Relaxed point defects in C2PF6 (P-1)

Each is one defect in a periodic cell, named by the atoms that it adds and removes. Nearby atoms may have rearranged, and its site needn't be the most stable one. Unless it was free, the lattice is the bulk crystal's, which may come from another functional.

N in place of one C atom (C19F60NP10, charge +1), loosely relaxed in r2SCAN+rVV10:
90
Lattice="7.3623 -3.2237 -6.863 8.791 6.8062 0.0575 8.7553 -2.8519 7.3787" pbc="T T T"
F 14.205 2.14 -6.508
F 10.851 0.696 -5.715
C 14.642 1.489 -5.426
F 13.667 0.652 -5.011
N 15.819 3.8 -4.905
F 7.69 -2.039 -4.132
P 15.123 2.669 -4.05
F 12.63 -1.886 -3.602
F 10.031 -3.638 -3.349
F 13.782 2.944 -3.284
F 4.963 -0.976 -3.172
F 9.847 -0.83 -3.171
F 14.915 -0.704 -2.912
P 11.253 1.385 -2.797
P 16.387 1.489 -2.648
C 5.388 -0.135 -2.203
C 10.189 -0.025 -2.129
C 15.195 0.198 -1.937
C 20.286 0.301 -1.846
F 8.208 -2.991 -1.543
F 4.287 0.298 -1.531
F 9.048 0.326 -1.497
C 6.432 2.363 -1.457
F 14.023 0.649 -1.449
F 13.634 -3.079 -1.264
F 6.124 -0.851 -1.325
F 10.912 -0.772 -1.266
F 11.975 3.5 -1.305
F 9.695 5.74 -1.257
F 19.249 0.863 -1.202
C 11.151 2.429 -1.212
C 16.329 2.684 -1.17
C 12.702 -4.025 -1.1
F 11.51 -3.427 -0.929
F 15.833 -0.455 -0.945
F 9.927 2.9 -0.892
F 16.429 -3.291 -0.672
F 15.101 3.042 -0.749
F 6.919 1.685 -0.391
F 11.586 1.685 -0.169
F 16.967 2.096 -0.137
F 12.987 -4.751 -0.012
F 3.161 -1.156 0.467
F 8.197 -1.098 0.674
F 13.143 -1.091 0.701
F 18.17 -0.761 0.797
F 8.352 3.969 1.102
F 13.418 4.133 1.123
F 9.688 -2.503 1.413
F 14.608 -2.467 1.55
F 4.04 1.234 1.459
C 12.328 4.81 1.487
F 5.919 0.113 1.559
F 13.802 1.396 1.597
C 8.547 -1.869 1.727
F 8.98 1.327 1.701
C 13.463 -1.803 1.808
F 10.752 0.068 1.841
F 15.638 0.242 1.788
F 18.853 1.688 1.841
F 11.326 3.976 1.769
C 18.434 -1.516 1.889
F 16.368 3.996 1.928
F 12.49 -2.726 1.987
F 17.474 -2.455 1.979
F 20.623 0.433 2.019
C 4.862 0.559 2.252
C 9.694 0.547 2.534
C 14.559 0.691 2.464
C 19.548 0.91 2.694
P 3.993 -0.961 2.966
P 8.589 -0.789 3.294
P 13.502 -0.632 3.312
P 18.402 -0.404 3.438
F 15.009 1.566 3.405
F 10.18 1.338 3.523
F 20.015 1.704 3.689
F 12.445 2.802 3.983
F 17.345 2.855 4.24
P 14.185 4.79 4.324
P 10.198 -1.868 4.411
P 15.203 -1.627 4.394
C 17.812 3.659 5.228
F 16.006 0.563 5.701
F 7.928 -2.621 5.793
F 11.2 0.172 5.83
F 13.569 2.716 5.859
C 10.212 -0.742 5.955
F 13.985 0.01 6.287
F 10.486 -1.493 7.043

N in place of one C atom (C19F60NP10, charge -1), loosely relaxed in r2SCAN+rVV10:
90
Lattice="7.3623 -3.2237 -6.863 8.791 6.8062 0.0575 8.7553 -2.8519 7.3787" pbc="T T T"
F 14.131 2.142 -6.522
F 10.877 0.723 -5.757
C 14.652 1.542 -5.453
F 11.433 -1.868 -5.313
N 6.623 -2.768 -4.999
F 13.757 0.633 -4.999
F 9.439 -3.342 -4.738
C 11.973 -2.754 -4.452
F 7.206 -1.715 -4.213
P 15.086 2.754 -4.091
P 10.706 -4.037 -3.812
F 12.466 -2.021 -3.408
F 13.779 2.752 -3.2
F 4.749 -0.939 -3.104
F 9.665 -0.82 -3.124
F 15.09 -0.565 -2.9
P 11.258 1.264 -2.77
P 16.577 1.649 -2.819
C 5.266 -0.122 -2.158
C 10.1 -0.069 -2.086
C 15.43 0.366 -1.975
F 8.296 -2.749 -1.833
F 7.325 3.286 -1.617
F 4.224 0.395 -1.465
F 9.004 0.376 -1.421
F 14.289 0.772 -1.384
C 6.414 2.303 -1.429
C 16.561 2.884 -1.37
F 5.986 -0.88 -1.308
F 12.102 3.337 -1.281
F 9.92 5.737 -1.275
F 13.633 -3.156 -1.164
F 10.773 -0.871 -1.241
F 19.321 0.731 -1.196
C 11.215 2.327 -1.19
C 12.68 -4.133 -1.084
F 16.176 -0.249 -1.028
F 10.018 2.869 -0.875
F 11.51 -3.487 -0.799
F 15.347 3.151 -0.837
F 16.46 -3.208 -0.691
F 6.811 1.584 -0.354
F 17.332 2.394 -0.38
F 11.6 1.543 -0.157
F 12.974 -4.862 0.03
F 12.33 5.462 0.459
F 8.075 -1.205 0.717
F 13.124 -1.064 0.701
F 18.146 -0.744 0.835
F 8.404 4.1 1.041
F 9.667 -2.49 1.464
F 14.587 -2.46 1.528
F 13.924 1.39 1.602
F 11.31 3.925 1.616
F 13.485 4.037 1.607
C 12.363 4.795 1.638
F 8.946 1.271 1.674
C 8.478 -1.935 1.786
C 13.446 -1.794 1.794
F 5.701 -0.048 1.768
F 10.689 -0.023 1.803
F 15.687 0.131 1.773
C 18.454 -1.53 1.891
F 18.852 1.651 1.932
F 12.47 -2.708 1.975
F 17.514 -2.492 1.972
F 16.389 3.864 2.002
F 20.636 0.414 2.101
C 9.646 0.476 2.511
C 14.636 0.645 2.464
C 19.552 0.863 2.771
P 8.493 -0.804 3.32
P 13.501 -0.622 3.303
F 15.15 1.468 3.409
P 18.413 -0.479 3.48
F 10.172 1.269 3.481
F 20 1.644 3.786
F 12.553 2.765 3.935
P 14.151 4.882 4.266
P 10.17 -1.825 4.41
P 15.145 -1.679 4.411
F 17.357 2.849 4.366
C 13.049 3.534 4.957
C 17.901 3.66 5.314
F 11.232 0.213 5.794
F 13.698 2.669 5.784
C 10.228 -0.687 5.936
F 8.108 -2.667 6.013
F 14.003 0.042 6.272
F 10.497 -1.427 7.028

N in place of one C atom (C19F60NP10, charge -3), loosely relaxed in r2SCAN+rVV10:
90
Lattice="7.3623 -3.2237 -6.863 8.791 6.8062 0.0575 8.7553 -2.8519 7.3787" pbc="T T T"
F 13.81 1.589 -6.485
C 14.568 1.399 -5.364
F 11.321 -1.748 -5.29
N 15.049 3.66 -5.187
F 6.424 -1.689 -4.925
F 14.068 0.214 -4.823
F 9.33 -3.203 -4.711
C 11.862 -2.698 -4.497
P 9.981 2.234 -3.987
P 14.366 2.839 -3.951
P 10.55 -3.93 -3.84
F 12.44 -2.037 -3.453
F 9.81 -0.68 -3.027
P 6.366 0.903 -2.915
P 11.693 1.274 -2.915
F 4.224 -0.708 -2.655
P 16.166 1.492 -2.681
F 14.633 4.039 -2.746
F 15.075 -0.94 -2.628
C 10.396 0.072 -2.052
C 5.067 -0.019 -1.865
F 7.661 3.026 -1.862
C 15.265 0.124 -1.791
C 6.608 2.237 -1.561
F 8.146 -3.091 -1.496
C 11.611 2.404 -1.362
F 12.566 3.337 -1.36
F 9.87 5.694 -1.439
F 13.622 -3.056 -1.281
F 14.011 0.419 -1.3
F 9.362 0.592 -1.317
C 12.726 -4.085 -1.154
F 11.043 -0.785 -1.231
F 19.349 0.773 -1.241
F 10.425 3.058 -1.204
F 4.282 0.796 -1.105
C 16.344 2.528 -1.133
F 5.691 -0.857 -1.028
F 11.551 -3.496 -0.767
F 16.41 -3.223 -0.719
F 15.927 -0.388 -0.705
F 6.878 1.629 -0.384
F 15.204 2.824 -0.444
F 11.784 1.648 -0.242
F 17.163 1.95 -0.191
F 13.138 -4.805 -0.08
F 12.024 5.487 0.43
F 8.103 -1.03 0.655
F 12.881 -1.137 0.802
F 18.243 -0.784 0.782
F 8.448 4.27 1.03
F 14.713 -2.205 1.276
F 19.938 -2.03 1.347
F 9.633 -2.403 1.386
F 13.335 4.154 1.53
F 5.536 -0.005 1.643
F 14.052 1.209 1.625
C 12.174 4.856 1.626
C 8.457 -1.812 1.703
F 11.183 3.931 1.696
C 13.526 -1.829 1.771
C 18.742 -1.576 1.764
F 10.669 0.057 1.759
F 20.509 0.7 1.758
F 8.986 1.433 1.751
F 17.913 -2.641 1.87
F 16.331 4.017 1.87
F 12.796 -2.935 2.033
F 18.585 1.659 2.038
F 15.879 0.113 2.079
C 9.66 0.559 2.518
C 14.714 0.562 2.604
C 19.541 0.919 2.657
P 13.565 -0.761 3.338
P 8.465 -0.723 3.27
F 10.244 1.25 3.529
F 15.038 1.47 3.551
F 20.051 1.694 3.651
F 12.595 2.791 3.907
F 17.3 2.869 4.208
P 14.117 4.957 4.183
P 10.101 -1.811 4.346
C 13.078 3.595 4.915
C 17.832 3.638 5.198
F 11.199 0.124 5.841
F 13.756 2.762 5.75
C 10.153 -0.738 5.921
F 14.299 0.192 6.003
F 16.83 4.066 5.972
F 10.356 -1.527 6.989

N in place of one C atom (C19F60NP10, charge -2, atomic moments summing to 0.6 μB), loosely relaxed in r2SCAN+rVV10:
90
Lattice="7.3623 -3.2237 -6.863 8.791 6.8062 0.0575 8.7553 -2.8519 7.3787" pbc="T T T"
F 14.058 2.259 -6.434
F 10.983 0.775 -5.826
F 11.356 -1.877 -5.364
C 14.841 1.843 -5.418
N 6.387 -2.416 -5.136
F 14.228 0.73 -4.907
F 9.397 -3.398 -4.8
F 6.949 -1.294 -4.312
P 15.124 3.132 -4.066
P 10.653 -4.058 -3.864
P 9.706 2.326 -3.923
F 12.403 -2.039 -3.465
F 13.652 2.88 -3.377
F 9.696 -0.84 -3.105
F 4.582 -0.855 -3.018
P 11.342 1.235 -2.824
F 14.973 -0.906 -2.74
P 16.47 1.266 -2.613
C 5.248 -0.11 -2.115
C 10.164 -0.066 -2.097
C 15.246 0.082 -1.838
F 7.399 3.243 -1.633
F 8.41 -3.23 -1.536
F 14.037 0.601 -1.469
F 9.079 0.403 -1.423
C 6.447 2.299 -1.449
F 10.003 5.724 -1.387
F 5.977 -0.939 -1.344
F 4.311 0.47 -1.32
F 12.184 3.319 -1.309
F 13.648 -3.083 -1.236
F 10.839 -0.858 -1.244
C 11.296 2.317 -1.246
C 16.459 2.474 -1.178
C 12.716 -4.079 -1.131
F 19.421 0.779 -1.116
F 10.093 2.871 -0.956
F 11.542 -3.447 -0.824
F 15.235 2.942 -0.797
F 16.457 -3.256 -0.686
F 15.721 -0.544 -0.722
F 6.804 1.574 -0.362
F 11.643 1.532 -0.199
F 17.009 1.935 -0.053
F 13.046 -4.793 -0.022
F 12.297 5.402 0.417
F 8.068 -1.128 0.691
F 12.994 -0.999 0.726
F 18.178 -0.747 0.817
F 8.649 4.642 0.908
F 9.65 -2.444 1.408
F 14.622 -2.296 1.371
F 14.006 1.365 1.6
F 11.327 3.844 1.59
F 13.495 4.029 1.588
C 12.346 4.75 1.606
C 8.466 -1.883 1.744
F 5.634 -0.053 1.699
F 8.926 1.349 1.702
C 13.461 -1.748 1.755
F 10.653 0.03 1.76
F 17.643 -2.55 1.915
C 18.534 -1.542 1.85
F 15.784 0.156 1.921
F 16.369 3.922 1.942
F 12.574 -2.745 1.963
F 20.538 0.527 1.979
F 18.705 1.689 2.023
C 4.544 0.457 2.353
C 9.628 0.522 2.502
C 14.675 0.652 2.522
C 19.507 0.887 2.758
P 8.481 -0.773 3.3
P 13.523 -0.637 3.303
F 10.185 1.273 3.485
F 15.1 1.507 3.483
F 19.993 1.635 3.78
F 12.542 2.818 3.972
P 14.165 4.914 4.235
F 17.383 2.857 4.298
P 10.18 -1.805 4.352
P 15.158 -1.716 4.411
C 13.098 3.575 4.976
C 17.942 3.651 5.252
F 11.221 0.212 5.783
F 13.783 2.693 5.756
C 10.231 -0.707 5.912
F 16.956 4.089 6.048
F 14.058 0.09 6.233
F 10.529 -1.472 6.978

N in place of one C atom (C19F60NP10, atomic moments summing to 0.5 μB), loosely relaxed in r2SCAN+rVV10:
90
Lattice="7.3623 -3.2237 -6.863 8.791 6.8062 0.0575 8.7553 -2.8519 7.3787" pbc="T T T"
F 14.259 2.199 -6.544
F 10.825 0.675 -5.726
C 14.67 1.55 -5.454
F 13.698 0.691 -5.08
N 6.748 -2.807 -4.902
F 9.549 -3.348 -4.359
F 7.298 -1.818 -4.014
P 15.083 2.72 -4.044
P 10.914 -4.072 -3.873
F 12.544 -1.979 -3.524
F 13.755 2.78 -3.205
F 4.792 -0.929 -3.113
F 9.745 -0.854 -3.12
F 14.931 -0.559 -2.962
P 11.247 1.308 -2.789
P 16.493 1.585 -2.734
C 5.31 -0.119 -2.162
C 10.134 -0.055 -2.096
C 15.332 0.283 -1.976
F 8.472 -2.967 -1.591
F 7.301 3.334 -1.618
F 4.266 0.378 -1.452
F 9.016 0.351 -1.45
F 14.227 0.741 -1.356
C 6.414 2.33 -1.428
F 6.043 -0.878 -1.323
C 16.49 2.768 -1.251
F 12.037 3.42 -1.331
F 9.814 5.732 -1.286
F 13.628 -3.122 -1.219
F 10.84 -0.814 -1.232
C 11.199 2.368 -1.211
C 12.677 -4.076 -1.089
F 16.032 -0.438 -1.077
F 19.301 0.781 -1.132
F 9.989 2.858 -0.865
F 15.282 3.222 -0.866
F 11.504 -3.444 -0.848
F 16.465 -3.252 -0.702
F 6.829 1.621 -0.352
F 11.648 1.612 -0.182
F 17.035 2.121 -0.199
F 12.976 -4.807 0.007
F 12.166 5.512 0.43
F 8.137 -1.138 0.688
F 13.153 -1.089 0.7
F 18.123 -0.788 0.819
F 8.408 4.052 1.106
F 9.694 -2.484 1.402
F 4.106 1.292 1.442
F 13.504 4.096 1.413
C 12.361 4.792 1.55
F 14.599 -2.486 1.553
F 13.862 1.396 1.615
C 8.531 -1.892 1.739
F 5.796 -0.06 1.694
F 8.964 1.303 1.671
F 11.339 3.911 1.653
C 13.459 -1.812 1.804
F 10.739 0.052 1.816
F 15.651 0.167 1.759
C 18.411 -1.546 1.902
F 18.857 1.646 1.859
F 12.476 -2.724 1.973
F 17.455 -2.489 2.008
F 20.623 0.383 2.033
F 16.401 3.936 1.958
C 4.721 0.486 2.313
C 9.678 0.527 2.51
C 14.6 0.654 2.462
C 19.554 0.865 2.708
P 8.576 -0.798 3.297
P 13.509 -0.643 3.309
F 15.105 1.488 3.407
P 18.406 -0.447 3.457
F 10.167 1.329 3.49
F 20.028 1.662 3.699
F 12.47 2.79 3.993
F 17.359 2.876 4.278
P 14.117 4.852 4.29
P 10.213 -1.841 4.391
P 15.17 -1.656 4.415
C 12.985 3.528 5.015
C 17.877 3.671 5.251
F 11.234 0.204 5.795
F 13.673 2.691 5.814
F 8.046 -2.616 5.882
C 10.245 -0.71 5.928
F 13.989 0.045 6.276
F 10.518 -1.451 7.022

N in place of one C atom (C19F60NP10, charge +1), loosely relaxed in HSE06:
90
Lattice="7.3623 -3.2237 -6.863 8.791 6.8062 0.0575 8.7553 -2.8519 7.3787" pbc="T T T"
F 14.251 2.136 -6.477
F 10.859 0.696 -5.715
C 14.68 1.486 -5.406
F 13.71 0.658 -4.996
N 15.864 3.778 -4.866
F 7.728 -2.061 -4.128
P 15.147 2.661 -4.032
F 12.627 -1.881 -3.649
F 10.043 -3.661 -3.368
F 13.811 2.946 -3.286
F 4.983 -0.979 -3.172
F 9.925 -0.848 -3.178
F 14.926 -0.712 -2.884
P 11.251 1.404 -2.802
P 16.369 1.48 -2.601
C 5.384 -0.139 -2.208
C 10.21 -0.028 -2.147
C 15.18 0.182 -1.912
C 20.26 0.309 -1.807
F 9.055 0.29 -1.554
F 8.208 -3.022 -1.5
F 4.285 0.272 -1.546
C 6.403 2.373 -1.467
F 14.01 0.626 -1.45
F 13.613 -3.081 -1.309
F 6.129 -0.837 -1.34
F 10.94 -0.73 -1.267
F 11.931 3.523 -1.344
F 9.694 5.752 -1.294
F 19.228 0.869 -1.18
C 11.133 2.447 -1.227
C 12.685 -4.01 -1.111
C 16.305 2.679 -1.137
F 11.506 -3.409 -0.946
F 15.809 -0.456 -0.92
F 9.913 2.892 -0.906
F 16.426 -3.302 -0.671
F 15.085 3.057 -0.749
F 6.881 1.706 -0.404
F 11.591 1.727 -0.191
F 16.903 2.086 -0.098
F 12.979 -4.707 -0.02
F 11.908 5.59 0.553
F 8.223 -1.098 0.67
F 13.174 -1.116 0.699
F 18.156 -0.808 0.8
F 8.387 3.977 1.133
F 13.414 4.126 1.127
F 9.677 -2.504 1.436
F 4.035 1.195 1.436
F 5.911 0.101 1.545
C 12.326 4.777 1.507
F 14.623 -2.47 1.572
F 13.784 1.387 1.608
C 8.552 -1.853 1.727
F 8.993 1.321 1.685
C 13.484 -1.809 1.805
F 10.762 0.086 1.838
F 15.635 0.289 1.825
F 18.874 1.64 1.789
F 11.36 3.934 1.832
C 18.448 -1.532 1.892
F 16.364 4.039 1.939
F 12.516 -2.721 1.991
F 17.505 -2.47 2.025
F 20.653 0.441 2.045
C 4.865 0.551 2.229
C 9.709 0.56 2.518
C 14.544 0.709 2.477
C 19.563 0.91 2.673
P 4.006 -0.968 2.951
P 8.594 -0.764 3.279
P 13.5 -0.637 3.301
P 18.411 -0.398 3.415
F 14.95 1.588 3.418
F 10.181 1.355 3.495
F 19.982 1.736 3.647
F 12.43 2.79 4.048
F 17.337 2.87 4.223
P 14.165 4.778 4.346
P 10.182 -1.86 4.412
P 15.187 -1.617 4.392
C 17.797 3.662 5.208
F 15.975 0.56 5.686
F 7.926 -2.634 5.777
F 11.171 0.186 5.784
C 10.204 -0.732 5.94
F 13.553 2.757 5.907
F 13.962 0.019 6.256
F 10.508 -1.472 7.014

N in place of one C atom (C19F60NP10, atomic moments summing to 0.5 μB), loosely relaxed in HSE06:
90
Lattice="7.3623 -3.2237 -6.863 8.791 6.8062 0.0575 8.7553 -2.8519 7.3787" pbc="T T T"
F 14.278 2.172 -6.524
F 10.862 0.686 -5.71
C 14.693 1.52 -5.45
F 13.737 0.659 -5.08
N 6.776 -2.846 -4.887
F 9.59 -3.349 -4.37
F 7.333 -1.851 -4.053
P 15.09 2.692 -4.044
P 10.945 -4.07 -3.888
F 12.567 -1.984 -3.541
F 13.769 2.736 -3.22
F 4.828 -0.935 -3.136
F 9.765 -0.863 -3.088
F 14.909 -0.549 -2.914
P 11.242 1.297 -2.761
P 16.49 1.568 -2.724
C 5.29 -0.11 -2.186
C 10.132 -0.063 -2.073
C 15.338 0.278 -1.945
F 7.265 3.348 -1.662
F 8.524 -3.015 -1.589
F 4.225 0.37 -1.521
C 6.382 2.357 -1.458
F 9.015 0.336 -1.448
F 6.01 -0.834 -1.322
F 14.264 0.744 -1.301
C 16.488 2.773 -1.262
F 12.031 3.408 -1.334
F 9.803 5.782 -1.273
F 13.579 -3.138 -1.24
F 10.839 -0.8 -1.206
F 19.232 0.763 -1.213
C 11.203 2.365 -1.194
C 12.637 -4.084 -1.094
F 16.056 -0.442 -1.076
F 11.472 -3.462 -0.859
F 15.298 3.284 -0.932
F 10.002 2.848 -0.85
F 16.442 -3.252 -0.694
F 6.787 1.674 -0.377
F 11.657 1.622 -0.174
F 16.964 2.123 -0.193
F 12.943 -4.804 -0.008
F 12.184 5.492 0.431
F 8.154 -1.174 0.702
F 13.201 -1.1 0.681
F 18.14 -0.815 0.844
F 8.429 4.045 1.107
F 4.149 1.277 1.433
F 13.502 4.086 1.423
F 9.677 -2.505 1.468
C 12.374 4.788 1.549
F 14.62 -2.482 1.563
F 13.883 1.384 1.587
F 5.823 -0.064 1.7
F 8.943 1.286 1.666
F 11.352 3.927 1.672
C 8.524 -1.898 1.767
C 13.49 -1.803 1.787
F 10.722 0.068 1.835
F 15.683 0.207 1.79
C 18.451 -1.555 1.918
F 18.87 1.606 1.864
F 12.506 -2.697 1.966
F 17.514 -2.501 2.047
F 16.387 3.954 2
F 20.654 0.407 2.093
C 4.756 0.483 2.306
C 9.662 0.538 2.51
C 14.615 0.677 2.453
C 19.569 0.867 2.733
P 8.549 -0.774 3.3
P 13.519 -0.626 3.278
F 15.072 1.528 3.39
P 18.423 -0.453 3.466
F 10.128 1.349 3.477
F 19.989 1.681 3.716
F 12.487 2.761 3.976
F 17.377 2.864 4.293
P 14.093 4.841 4.293
P 10.183 -1.827 4.399
P 15.156 -1.645 4.408
C 12.943 3.52 4.992
C 17.854 3.679 5.252
F 11.188 0.219 5.76
F 13.614 2.725 5.83
F 8.01 -2.629 5.857
C 10.216 -0.693 5.925
F 13.962 0.07 6.219
F 10.516 -1.419 7.009

N in place of one C atom (C19F60NP10, charge -1), loosely relaxed in HSE06:
90
Lattice="7.3623 -3.2237 -6.863 8.791 6.8062 0.0575 8.7553 -2.8519 7.3787" pbc="T T T"
F 14.189 2.116 -6.499
F 10.887 0.73 -5.74
C 14.676 1.509 -5.431
F 11.503 -1.867 -5.345
F 13.77 0.618 -5.001
N 6.675 -2.812 -4.945
F 9.511 -3.322 -4.806
F 7.243 -1.769 -4.188
P 15.094 2.717 -4.065
P 10.731 -4.02 -3.862
F 12.471 -2.015 -3.422
F 13.785 2.727 -3.207
F 4.773 -0.931 -3.143
F 9.704 -0.843 -3.096
F 15.038 -0.561 -2.885
P 11.244 1.27 -2.76
P 16.546 1.626 -2.762
C 5.256 -0.12 -2.19
C 10.111 -0.077 -2.075
C 15.397 0.335 -1.951
F 8.342 -2.822 -1.736
F 7.272 3.304 -1.643
F 4.206 0.372 -1.517
F 9.013 0.347 -1.425
F 14.277 0.758 -1.355
C 6.375 2.324 -1.447
F 5.975 -0.862 -1.342
F 19.27 0.715 -1.266
C 16.527 2.851 -1.311
F 12.078 3.345 -1.312
F 9.921 5.792 -1.256
F 13.588 -3.158 -1.194
F 10.804 -0.843 -1.227
C 11.214 2.333 -1.188
C 12.648 -4.13 -1.094
F 16.127 -0.304 -1.027
F 10.023 2.855 -0.867
F 11.486 -3.497 -0.807
F 15.314 3.171 -0.842
F 16.443 -3.19 -0.703
F 6.772 1.625 -0.374
F 17.219 2.309 -0.301
F 11.622 1.57 -0.164
F 12.956 -4.849 0.007
F 12.366 5.428 0.433
F 8.083 -1.235 0.737
F 13.17 -1.079 0.684
F 18.153 -0.768 0.851
F 8.422 4.065 1.091
F 9.667 -2.492 1.506
F 14.597 -2.467 1.545
F 13.955 1.377 1.571
F 11.333 3.933 1.611
F 13.495 4.033 1.607
C 12.385 4.789 1.613
F 8.914 1.256 1.664
C 8.484 -1.937 1.809
C 13.47 -1.789 1.782
F 5.744 -0.042 1.791
F 10.677 0.016 1.826
F 15.712 0.139 1.78
C 18.471 -1.532 1.904
F 18.856 1.632 1.931
F 12.488 -2.679 1.973
F 17.542 -2.489 2.01
F 16.403 3.872 2.046
F 20.645 0.433 2.119
C 4.65 0.482 2.393
C 14.66 0.656 2.444
C 9.626 0.498 2.51
C 19.564 0.873 2.774
P 8.486 -0.787 3.322
P 13.525 -0.61 3.273
F 15.152 1.488 3.373
P 18.43 -0.469 3.476
F 10.116 1.308 3.467
F 19.987 1.664 3.776
F 12.576 2.745 3.921
P 14.118 4.889 4.258
P 10.155 -1.805 4.417
P 15.133 -1.665 4.409
F 17.373 2.858 4.398
C 13.019 3.533 4.936
C 17.892 3.682 5.33
F 11.191 0.249 5.742
F 13.661 2.708 5.79
C 10.208 -0.651 5.922
F 8.099 -2.654 6.015
F 13.963 0.048 6.234
F 10.505 -1.363 7.012

N in place of one C atom (C19F60NP10, charge -2, atomic moments summing to 0.6 μB), relaxed in HSE06:
90
Lattice="7.3623 -3.2237 -6.863 8.791 6.8062 0.0575 8.7553 -2.8519 7.3787" pbc="T T T"
F 14.105 2.208 -6.431
F 10.994 0.775 -5.835
F 11.421 -1.884 -5.36
C 14.888 1.795 -5.429
N 6.43 -2.468 -5.133
F 14.298 0.682 -4.924
F 9.451 -3.374 -4.828
F 6.978 -1.364 -4.34
P 15.177 3.078 -4.078
P 10.662 -4.045 -3.877
P 9.727 2.317 -3.94
F 12.408 -2.046 -3.452
F 13.702 2.84 -3.42
F 9.699 -0.856 -3.088
F 4.612 -0.865 -3.012
P 11.327 1.222 -2.823
F 14.983 -0.905 -2.706
P 16.459 1.275 -2.602
C 5.234 -0.104 -2.107
C 10.155 -0.079 -2.095
C 15.239 0.089 -1.824
F 7.384 3.241 -1.652
F 8.406 -3.234 -1.558
F 14.034 0.595 -1.471
F 9.079 0.394 -1.435
C 6.437 2.312 -1.448
F 12.192 3.294 -1.35
F 9.979 5.746 -1.414
F 5.962 -0.902 -1.32
F 4.279 0.464 -1.348
C 11.304 2.307 -1.259
F 13.603 -3.1 -1.237
F 10.828 -0.852 -1.237
C 16.439 2.501 -1.187
C 12.677 -4.085 -1.118
F 19.371 0.767 -1.138
F 10.114 2.862 -0.977
F 11.513 -3.46 -0.813
F 15.228 2.987 -0.832
F 16.444 -3.245 -0.704
F 15.717 -0.509 -0.71
F 6.795 1.608 -0.362
F 11.653 1.542 -0.212
F 16.965 1.968 -0.061
F 13.012 -4.788 -0.018
F 12.31 5.363 0.422
F 8.073 -1.124 0.689
F 13.004 -1.006 0.747
F 18.176 -0.782 0.82
F 8.693 4.619 0.899
F 9.634 -2.43 1.421
F 14.618 -2.287 1.403
F 13.987 1.36 1.614
F 11.348 3.846 1.627
F 13.499 4.028 1.612
C 12.36 4.743 1.615
C 8.462 -1.863 1.741
F 5.673 -0.055 1.748
F 8.935 1.342 1.686
C 13.465 -1.738 1.774
C 18.553 -1.557 1.847
F 10.668 0.056 1.798
F 17.679 -2.564 1.939
F 12.581 -2.722 1.994
F 15.776 0.204 1.968
F 20.565 0.52 1.995
F 18.733 1.658 2.003
F 16.362 3.962 1.958
C 4.579 0.456 2.365
C 9.633 0.545 2.504
C 14.66 0.678 2.543
C 19.53 0.878 2.749
P 8.485 -0.751 3.285
P 13.529 -0.627 3.315
F 10.153 1.308 3.48
F 15.045 1.542 3.495
F 19.989 1.631 3.765
F 12.528 2.802 3.991
P 14.121 4.912 4.247
P 10.152 -1.794 4.349
F 17.375 2.868 4.28
P 15.139 -1.711 4.427
C 13.056 3.569 4.984
C 17.914 3.658 5.231
F 11.191 0.213 5.748
F 13.74 2.718 5.778
C 10.207 -0.694 5.897
F 16.93 4.085 6.015
F 14.057 0.102 6.221
F 10.508 -1.445 6.958

N in place of one C atom (C19F60NP10, charge -3), loosely relaxed in HSE06:
90
Lattice="7.3623 -3.2237 -6.863 8.791 6.8062 0.0575 8.7553 -2.8519 7.3787" pbc="T T T"
F 13.844 2.222 -6.202
F 11.613 -1.778 -5.33
C 14.729 1.816 -5.278
N 6.884 -2.687 -4.981
F 9.623 -3.237 -4.905
F 14.268 0.633 -4.806
F 6.994 -1.442 -4.198
P 10.751 -3.945 -3.926
P 9.668 2.153 -3.938
P 14.935 3.1 -3.906
F 12.398 2.355 -3.698
F 12.643 -2.091 -3.465
F 4.524 -0.841 -2.998
F 9.392 -0.639 -2.911
P 6.402 1.072 -2.943
P 11.373 1.182 -2.887
F 15.265 -0.822 -2.801
P 16.541 1.504 -2.776
C 5.192 -0.116 -2.091
C 15.429 0.236 -1.969
C 10.004 0.091 -1.936
F 8.322 -2.99 -1.717
F 14.181 0.634 -1.63
F 7.432 3.165 -1.626
C 6.434 2.286 -1.466
F 5.875 -0.951 -1.305
F 4.262 0.495 -1.329
C 11.485 2.268 -1.329
C 16.599 2.624 -1.282
F 12.517 3.12 -1.334
F 9.872 5.801 -1.27
F 13.686 -3.103 -1.194
F 8.976 0.601 -1.188
F 19.487 0.716 -1.167
C 12.731 -4.067 -1.118
F 10.611 -0.815 -1.131
F 10.377 3.02 -1.098
F 11.575 -3.418 -0.843
F 15.963 -0.275 -0.832
F 16.542 -3.157 -0.723
F 15.412 2.899 -0.686
F 6.666 1.611 -0.333
F 17.391 2.164 -0.287
F 11.642 1.495 -0.231
F 13.018 -4.787 -0.012
F 12.327 5.345 0.389
F 8.108 -1.222 0.703
F 13.125 -1.061 0.714
F 18.041 -0.831 0.806
F 8.505 4.746 0.915
F 14.653 -2.411 1.438
F 19.818 -1.899 1.394
F 9.66 -2.504 1.493
F 13.576 4.08 1.595
C 12.426 4.781 1.606
F 5.78 -0.064 1.664
F 9.033 1.296 1.654
F 13.898 1.364 1.705
F 11.429 3.874 1.688
C 8.486 -1.921 1.78
C 13.506 -1.814 1.758
C 18.578 -1.579 1.791
F 10.714 -0.062 1.75
F 15.666 0.134 1.804
F 20.015 0.912 1.821
F 12.576 -2.765 1.932
F 17.87 -2.716 1.853
F 16.386 3.909 2.029
C 4.74 0.494 2.34
F 18.047 1.623 2.303
C 9.717 0.483 2.466
C 14.639 0.605 2.518
C 19.107 0.942 2.796
P 8.528 -0.758 3.283
P 13.542 -0.717 3.303
F 10.294 1.239 3.416
F 15.145 1.398 3.476
F 19.605 1.696 3.797
F 12.689 2.793 3.948
P 14.205 4.956 4.235
P 10.113 -1.834 4.395
F 17.16 2.951 4.517
C 13.185 3.571 4.951
C 9.029 -3.073 5.329
F 11.286 0.19 5.678
F 13.907 2.737 5.729
C 10.269 -0.667 5.877
F 8.131 -2.531 6.148
F 14.064 0.138 6.095
F 10.562 -1.402 6.949
